Relaxed crystal structures

BaTiOF4 (Pbcm), relaxed in HSE06:
{"group": "Pbcm", "cell": {"a": 5.274, "b": 13.726, "c": 5.534}, "sites": [["Ba", "4d", 0.2538, 0.0945, 0.25], ["Ti", "4d", 0.1865, 0.8229, 0.25], ["O", "4c", 0.9469, 0.25, 0], ["F", "4d", 0.0952, 0.4115, 0.25], ["F", "4d", 0.4973, 0.2644, 0.25], ["F", "8e", 0.3205, 0.5815, 0.5163]]}

BaTiOF4 (Pbcn), relaxed in HSE06:
{"group": "Pbcn", "cell": {"a": 5.7, "b": 10.755, "c": 7.187}, "sites": [["Ba", "4c", 0, 0.3452, 0.25], ["Ti", "4a", 0, 0, 0], ["O", "4c", 0, 0.9482, 0.25], ["F", "8d", 0.2954, 0.0754, 0.0468], ["F", "8d", 0.837, 0.1511, 0.058]]}

Ba2TiOF6 (Cc), relaxed in HSE06:
{"group": "Cc", "cell": {"a": 11.498, "b": 9.348, "c": 7.224, "beta": 126.45}, "sites": [["Ba", "4a", 0, 0.1206, 0], ["Ba", "4a", 0.2038, 0.3249, 0.6573], ["Ti", "4a", 0.3767, 0.0065, 0.5731], ["O", "4a", 0.3716, 0.0618, 0.7947], ["F", "4a", 0.0042, 0.1443, 0.3754], ["F", "4a", 0.0551, 0.4045, 0.1784], ["F", "4a", 0.1911, 0.0884, 0.8984], ["F", "4a", 0.2813, 0.1804, 0.3944], ["F", "4a", 0.3176, 0.4609, 0.0465], ["F", "4a", 0.4777, 0.1668, 0.2107]]}

BaTiOF4 (Pca21), relaxed in HSE06:
{"group": "Pca2_1", "cell": {"a": 10.54, "b": 5.65, "c": 7.343}, "sites": [["Ba", "4a", 0.0863, 0.7935, 0.25], ["Ti", "4a", 0.7564, 0.6901, 0.0252], ["O", "4a", 0.697, 0.6887, 0.2446], ["F", "4a", 0.8581, -0.0314, 0.0494], ["F", "4a", 0.6889, 0.3905, 0.9594], ["F", "4a", 0.9136, 0.5275, 0.0601], ["F", "4a", 0.6174, 0.8847, 0.9462]]}
